Relaxed structures from a DFT study of EtI adsorbed on hydroxylated monoclinic ZrO2(-111), with 4.5 bridging OH per nm²

They can include metastable forms and reference structures, such as a clean host or a free molecule. Learned potentials proposed many of the starting structures, and made any amorphous part.

A slab (C2H17IO78Zr36), relaxed in r2SCAN+rVV10 with the first 45 atoms held:
134
Lattice="11.9703 0 0 -4.9808 11.1149 0 0 0 31" pbc="T T F"
H 0.136 2.003 5.001
H 6.455 5.707 5.001
H 0.808 9.414 5
H 7.439 2.711 5.131
H 1.79 6.416 5.131
H -3.862 10.115 5.135
O -0.314 2.757 5.399
O 6.005 6.461 5.4
O 0.357 10.167 5.4
O 7.946 3.331 5.665
O 2.297 7.037 5.664
O -3.355 10.739 5.665
O 10.665 0.424 6.316
O 5.014 4.129 6.315
O -0.636 7.834 6.316
O 4.149 0.677 6.63
O 8.146 0.699 6.563
Zr 9.684 2.355 6.648
O -1.501 4.382 6.631
O 2.496 4.404 6.561
Zr 4.033 6.059 6.648
O -3.155 8.109 6.562
O 4.819 8.087 6.63
Zr -1.617 9.764 6.647
Zr 3.741 2.632 7.046
Zr -1.91 6.337 7.046
Zr 4.411 10.042 7.046
Zr 6.226 0.108 7.101
Zr 0.575 3.813 7.1
Zr 6.894 7.518 7.101
O 1.75 2.014 7.175
O 8.07 5.719 7.178
O 2.42 9.424 7.178
Zr 0.501 0.4 7.405
Zr 6.821 4.106 7.405
Zr 1.17 7.811 7.405
O 5.89 2.14 7.743
O 0.24 5.845 7.743
O 6.559 9.55 7.743
O -0.659 2.231 8.026
O 5.661 5.936 8.027
O 0.011 9.641 8.027
O 8.57 3.07 8.241
O 2.919 6.775 8.241
O -2.731 10.48 8.24
O 3.799 3.011 8.989
O -1.852 6.721 8.986
O 4.466 10.426 8.992
O 6.691 0.197 9.324
O 1.037 3.899 9.315
O 7.351 7.608 9.317
O 0.241 0.316 9.546
O 6.562 4.018 9.545
O 0.911 7.725 9.546
Zr 5.565 2.029 9.845
Zr -0.089 5.734 9.844
Zr 6.223 9.446 9.854
O 4.248 0.464 10.009
O -1.406 4.171 10.003
O 4.912 7.872 10.011
Zr -0.281 2.34 10.168
Zr 6.036 6.045 10.163
Zr 0.389 9.752 10.17
Zr 8.621 3.559 10.259
Zr 2.967 7.259 10.261
Zr -2.68 10.967 10.26
O 9.744 1.729 10.423
O 4.091 5.428 10.418
O -1.556 9.136 10.421
Zr 8.436 0.155 10.602
Zr 2.775 3.862 10.585
Zr -2.878 7.571 10.579
O 1.781 1.874 10.883
O 8.093 5.586 10.877
O 2.445 9.284 10.89
O 7.307 1.995 11.12
O 1.648 5.694 11.111
O -3.997 9.406 11.106
O 4.545 2.881 11.443
O -1.113 6.584 11.441
O 5.204 10.282 11.459
O -0.207 2.864 12.182
O 6.095 6.54 12.19
O 0.44 10.249 12.198
O 8.988 3.688 12.39
O 3.336 7.349 12.391
O -2.3 11.073 12.395
O 8.09 0.044 12.713
O 2.45 3.752 12.692
O -3.205 7.463 12.685
Zr 1.527 1.779 13.021
Zr 7.846 5.492 13.019
Zr 2.196 9.187 13.024
O 0.263 0.181 13.221
Zr 7.769 2.093 13.32
O 6.593 3.887 13.275
Zr 2.114 5.786 13.327
O 0.935 7.588 13.26
Zr -3.543 9.498 13.317
Zr 4.602 3.256 13.382
Zr -1.053 6.974 13.377
Zr 5.268 10.681 13.423
O 9.848 1.554 13.707
Zr -1.345 3.563 13.764
O 4.19 5.218 13.803
Zr 4.969 7.235 13.771
O -1.466 8.931 13.808
Zr -0.681 10.95 13.787
O 5.843 1.494 13.868
O 0.189 5.202 13.867
O 6.521 8.893 13.871
O 3.322 1.76 14.12
O -2.331 5.48 14.121
O 3.993 9.14 14.1
O 0.375 2.559 14.759
O 6.71 6.273 14.769
O 1.066 9.975 14.768
O 8.686 3.121 15.036
O 2.985 6.834 15.04
O -2.695 10.544 15.033
H 7.224 6.932 15.25
H 0.886 3.169 15.302
H 1.582 10.617 15.269
H 1.808 0.166 15.432
H 8.236 3.869 15.448
H 2.514 7.587 15.415
H 5.009 8.578 16.499
H 7.56 8.819 16.486
I 10.414 0.056 16.625
C 5.568 9.106 17.27
C 7 8.655 17.409
H 7.018 7.588 17.653
H 5.012 9.067 18.204
H 7.515 9.193 18.205

A slab (C2H17IO78Zr36), relaxed in r2SCAN+rVV10 with the first 45 atoms held:
134
Lattice="11.9703 0 0 -4.9808 11.1149 0 0 0 31" pbc="T T F"
H 0.136 2.003 5.001
H 6.455 5.707 5.001
H 0.808 9.414 5
H 7.439 2.711 5.131
H 1.79 6.416 5.131
H -3.862 10.115 5.135
O -0.314 2.757 5.399
O 6.005 6.461 5.4
O 0.357 10.167 5.4
O 7.946 3.331 5.665
O 2.297 7.037 5.664
O -3.355 10.739 5.665
O 10.665 0.424 6.316
O 5.014 4.129 6.315
O -0.636 7.834 6.316
O 4.149 0.677 6.63
O 8.146 0.699 6.563
Zr 9.684 2.355 6.648
O -1.501 4.382 6.631
O 2.496 4.404 6.561
Zr 4.033 6.059 6.648
O -3.155 8.109 6.562
O 4.819 8.087 6.63
Zr -1.617 9.764 6.647
Zr 3.741 2.632 7.046
Zr -1.91 6.337 7.046
Zr 4.411 10.042 7.046
Zr 6.226 0.108 7.101
Zr 0.575 3.813 7.1
Zr 6.894 7.518 7.101
O 1.75 2.014 7.175
O 8.07 5.719 7.178
O 2.42 9.424 7.178
Zr 0.501 0.4 7.405
Zr 6.821 4.106 7.405
Zr 1.17 7.811 7.405
O 5.89 2.14 7.743
O 0.24 5.845 7.743
O 6.559 9.55 7.743
O -0.659 2.231 8.026
O 5.661 5.936 8.027
O 0.011 9.641 8.027
O 8.57 3.07 8.241
O 2.919 6.775 8.241
O -2.731 10.48 8.24
O 3.799 3.011 8.989
O -1.852 6.722 8.986
O 4.465 10.426 8.992
O 6.691 0.197 9.324
O 1.036 3.899 9.314
O 7.351 7.608 9.317
O 0.241 0.316 9.546
O 6.562 4.018 9.545
O 0.911 7.725 9.546
Zr 5.565 2.029 9.845
Zr -0.089 5.735 9.844
Zr 6.223 9.446 9.854
O 4.248 0.464 10.009
O -1.406 4.171 10.003
O 4.912 7.872 10.011
Zr -0.281 2.34 10.168
Zr 6.036 6.046 10.163
Zr 0.388 9.752 10.17
Zr 8.62 3.56 10.259
Zr 2.967 7.259 10.261
Zr -2.681 10.967 10.261
O 9.744 1.73 10.422
O 4.091 5.428 10.417
O -1.557 9.137 10.421
Zr 8.436 0.155 10.601
Zr 2.774 3.862 10.585
Zr -2.878 7.571 10.58
O 1.781 1.873 10.883
O 8.093 5.587 10.876
O 2.445 9.284 10.89
O 7.307 1.996 11.12
O 1.648 5.694 11.111
O -3.998 9.406 11.107
O 4.545 2.882 11.443
O -1.114 6.584 11.441
O 5.204 10.282 11.458
O -0.206 2.864 12.182
O 6.094 6.54 12.19
O 0.439 10.249 12.198
O 8.988 3.689 12.389
O 3.335 7.348 12.391
O -2.301 11.073 12.396
O 8.089 0.044 12.713
O 2.45 3.752 12.692
O -3.205 7.464 12.685
Zr 1.526 1.779 13.021
Zr 7.846 5.492 13.019
Zr 2.195 9.186 13.023
O 0.262 0.181 13.223
Zr 7.769 2.093 13.319
O 6.593 3.887 13.276
Zr 2.113 5.786 13.327
O 0.935 7.588 13.26
Zr -3.544 9.498 13.319
Zr 4.602 3.256 13.382
Zr -1.053 6.974 13.377
Zr 5.267 10.681 13.422
O 9.849 1.556 13.703
Zr -1.344 3.563 13.763
O 4.189 5.218 13.803
Zr 4.968 7.235 13.771
O -1.466 8.931 13.808
Zr -0.681 10.95 13.787
O 5.843 1.494 13.868
O 0.188 5.202 13.866
O 6.52 8.895 13.872
O 3.322 1.76 14.12
O -2.331 5.48 14.121
O 3.993 9.139 14.097
O 0.375 2.559 14.759
O 6.71 6.273 14.769
O 1.066 9.975 14.768
O 8.687 3.12 15.037
O 2.984 6.835 15.04
O -2.694 10.544 15.034
H 0.886 3.168 15.302
H 7.223 6.931 15.251
H 1.583 10.616 15.268
H 1.81 0.168 15.431
H 8.237 3.867 15.449
H 2.512 7.588 15.415
H 4.945 8.588 16.498
H 7.492 8.828 16.491
I 10.351 0.066 16.624
C 5.5 9.116 17.272
C 6.933 8.667 17.414
H 6.95 7.6 17.66
H 4.942 9.079 18.204
H 7.446 9.207 18.21

A slab (C2H17IO78Zr36), relaxed in r2SCAN+rVV10 with the first 45 atoms held:
134
Lattice="11.9703 0 0 -4.9808 11.1149 0 0 0 31" pbc="T T F"
H 0.136 2.003 5.001
H 6.455 5.707 5.001
H 0.808 9.414 5
H 7.439 2.711 5.131
H 1.79 6.416 5.131
H -3.862 10.115 5.135
O -0.314 2.757 5.399
O 6.005 6.461 5.4
O 0.357 10.167 5.4
O 7.946 3.331 5.665
O 2.297 7.037 5.664
O -3.355 10.739 5.665
O 10.665 0.424 6.316
O 5.014 4.129 6.315
O -0.636 7.834 6.316
O 4.149 0.677 6.63
O 8.146 0.699 6.563
Zr 9.684 2.355 6.648
O -1.501 4.382 6.631
O 2.496 4.404 6.561
Zr 4.033 6.059 6.648
O -3.155 8.109 6.562
O 4.819 8.087 6.63
Zr -1.617 9.764 6.647
Zr 3.741 2.632 7.046
Zr -1.91 6.337 7.046
Zr 4.411 10.042 7.046
Zr 6.226 0.108 7.101
Zr 0.575 3.813 7.1
Zr 6.894 7.518 7.101
O 1.75 2.014 7.175
O 8.07 5.719 7.178
O 2.42 9.424 7.178
Zr 0.501 0.4 7.405
Zr 6.821 4.106 7.405
Zr 1.17 7.811 7.405
O 5.89 2.14 7.743
O 0.24 5.845 7.743
O 6.559 9.55 7.743
O -0.659 2.231 8.026
O 5.661 5.936 8.027
O 0.011 9.641 8.027
O 8.57 3.07 8.241
O 2.919 6.775 8.241
O -2.731 10.48 8.24
O 3.796 3.012 8.988
O -1.853 6.718 8.987
O 4.467 10.423 8.989
O 6.686 0.196 9.319
O 1.034 3.899 9.316
O 7.355 7.606 9.319
O 0.242 0.316 9.545
O 6.561 4.019 9.546
O 0.911 7.725 9.546
Zr 5.562 2.03 9.845
Zr -0.089 5.735 9.843
Zr 6.23 9.442 9.846
O 4.247 0.464 10.012
O -1.404 4.168 10.012
O 4.916 7.875 10.013
Zr -0.284 2.339 10.168
Zr 6.036 6.045 10.17
Zr 0.388 9.75 10.172
Zr 8.618 3.555 10.262
Zr 2.968 7.263 10.264
Zr -2.68 10.967 10.262
O 9.742 1.726 10.42
O 4.091 5.431 10.418
O -1.559 9.136 10.421
Zr 8.426 0.158 10.588
Zr 2.774 3.865 10.584
Zr -2.877 7.569 10.585
O 1.775 1.875 10.886
O 8.097 5.578 10.883
O 2.447 9.287 10.886
O 7.301 1.994 11.114
O 1.651 5.697 11.109
O -3.998 9.408 11.114
O 4.536 2.882 11.438
O -1.114 6.582 11.438
O 5.216 10.298 11.444
O -0.226 2.836 12.197
O 6.094 6.538 12.195
O 0.444 10.245 12.198
O 8.994 3.656 12.396
O 3.347 7.363 12.393
O -2.304 11.075 12.398
O 8.102 0.051 12.692
O 2.443 3.754 12.69
O -3.208 7.458 12.687
Zr 1.53 1.781 13.024
Zr 7.847 5.484 13.022
Zr 2.195 9.192 13.03
O 0.938 7.581 13.236
O 0.273 0.181 13.271
Zr 7.758 2.082 13.332
O 6.587 3.883 13.255
Zr 2.116 5.792 13.326
Zr -3.529 9.496 13.326
Zr 4.597 3.261 13.377
Zr -1.049 6.969 13.374
Zr 5.274 10.673 13.387
O 5.832 1.496 13.844
O 9.835 1.52 13.819
Zr -1.347 3.55 13.776
O 4.188 5.222 13.796
Zr 4.971 7.243 13.784
O -1.465 8.923 13.789
Zr -0.671 10.955 13.794
O 0.194 5.194 13.869
O 6.518 8.899 13.862
O 3.32 1.767 14.124
O -2.323 5.471 14.11
O 3.999 9.168 14.109
O 1.057 9.961 14.747
O 0.383 2.563 14.777
O 6.715 6.267 14.763
O 8.64 3.159 15.033
O 2.997 6.849 15.028
O -2.632 10.55 15.036
H 0.896 3.21 15.275
H 7.225 6.899 15.281
H 1.92 0.205 15.426
H 8.177 3.903 15.435
H 2.552 7.599 15.44
H 1.572 10.473 15.388
H 5.207 10.25 15.975
H 11.578 0.241 16.18
H 9.585 1.657 16.322
C 5.715 10.927 16.669
C 9.795 0.938 17.108
H 6.047 10.306 17.501
I 7.81 0.227 17.644
H 10.145 1.442 18.004

A slab (C2H17IO78Zr36), relaxed in r2SCAN+rVV10 with the first 45 atoms held:
134
Lattice="11.9703 0 0 -4.9808 11.1149 0 0 0 31" pbc="T T F"
H 0.136 2.003 5.001
H 6.455 5.707 5.001
H 0.808 9.414 5
H 7.439 2.711 5.131
H 1.79 6.416 5.131
H -3.862 10.115 5.135
O -0.314 2.757 5.399
O 6.005 6.461 5.4
O 0.357 10.167 5.4
O 7.946 3.331 5.665
O 2.297 7.037 5.664
O -3.355 10.739 5.665
O 10.665 0.424 6.316
O 5.014 4.129 6.315
O -0.636 7.834 6.316
O 4.149 0.677 6.63
O 8.146 0.699 6.563
Zr 9.684 2.355 6.648
O -1.501 4.382 6.631
O 2.496 4.404 6.561
Zr 4.033 6.059 6.648
O -3.155 8.109 6.562
O 4.819 8.087 6.63
Zr -1.617 9.764 6.647
Zr 3.741 2.632 7.046
Zr -1.91 6.337 7.046
Zr 4.411 10.042 7.046
Zr 6.226 0.108 7.101
Zr 0.575 3.813 7.1
Zr 6.894 7.518 7.101
O 1.75 2.014 7.175
O 8.07 5.719 7.178
O 2.42 9.424 7.178
Zr 0.501 0.4 7.405
Zr 6.821 4.106 7.405
Zr 1.17 7.811 7.405
O 5.89 2.14 7.743
O 0.24 5.845 7.743
O 6.559 9.55 7.743
O -0.659 2.231 8.026
O 5.661 5.936 8.027
O 0.011 9.641 8.027
O 8.57 3.07 8.241
O 2.919 6.775 8.241
O -2.731 10.48 8.24
O 3.799 3.012 8.989
O -1.852 6.723 8.985
O 4.466 10.426 8.992
O 6.691 0.197 9.324
O 1.036 3.899 9.314
O 7.351 7.608 9.317
O 0.242 0.317 9.546
O 6.562 4.018 9.546
O 0.911 7.726 9.546
Zr 5.566 2.029 9.845
Zr -0.089 5.734 9.843
Zr 6.223 9.446 9.855
O 4.248 0.464 10.007
O -1.406 4.17 10.002
O 4.912 7.873 10.011
Zr -0.282 2.34 10.168
Zr 6.035 6.046 10.164
Zr 0.389 9.753 10.17
Zr 8.62 3.559 10.259
Zr 2.967 7.26 10.262
Zr -2.68 10.967 10.26
O 9.744 1.729 10.423
O 4.092 5.429 10.419
O -1.556 9.137 10.422
Zr 8.436 0.155 10.603
Zr 2.775 3.862 10.583
Zr -2.878 7.572 10.578
O 1.782 1.875 10.882
O 8.092 5.586 10.877
O 2.446 9.284 10.89
O 7.307 1.995 11.12
O 1.648 5.694 11.107
O -3.996 9.406 11.105
O 4.545 2.881 11.443
O -1.117 6.582 11.438
O 5.205 10.282 11.461
O -0.21 2.863 12.182
O 6.093 6.544 12.193
O 0.442 10.255 12.197
O 8.989 3.685 12.39
O 3.339 7.348 12.392
O -2.297 11.075 12.395
O 8.091 0.045 12.714
O 2.452 3.755 12.69
O -3.204 7.464 12.684
Zr 1.527 1.781 13.019
Zr 7.847 5.491 13.018
Zr 2.198 9.186 13.023
O 0.264 0.182 13.209
O 0.93 7.591 13.24
Zr 7.769 2.092 13.322
O 6.591 3.888 13.271
Zr 2.108 5.786 13.323
Zr -3.541 9.5 13.316
Zr 4.602 3.259 13.382
Zr -1.055 6.976 13.373
Zr 5.27 10.68 13.427
O 9.846 1.55 13.724
Zr -1.345 3.564 13.765
O 4.189 5.221 13.813
Zr 4.967 7.232 13.777
O -1.466 8.934 13.809
Zr -0.679 10.952 13.784
O 5.844 1.496 13.871
O 0.184 5.208 13.862
O 6.527 8.894 13.881
O 3.323 1.761 14.118
O -2.332 5.48 14.119
O 3.994 9.141 14.099
O 0.385 2.572 14.748
O 6.715 6.269 14.769
O 1.064 9.969 14.767
O 8.68 3.125 15.038
O 2.951 6.832 15.034
O -2.706 10.544 15.035
H 7.235 6.933 15.235
H 0.897 3.171 15.303
H 1.581 10.6 15.28
H 1.795 0.169 15.428
H 8.229 3.873 15.447
H 2.469 7.577 15.411
H 7.045 8.981 16.448
H 4.595 8.235 16.483
I 10.656 0.094 16.631
C 6.352 9.241 17.245
C 5.207 8.272 17.386
H 5.597 7.267 17.574
H 4.549 8.544 18.212
H 6.896 9.411 18.17
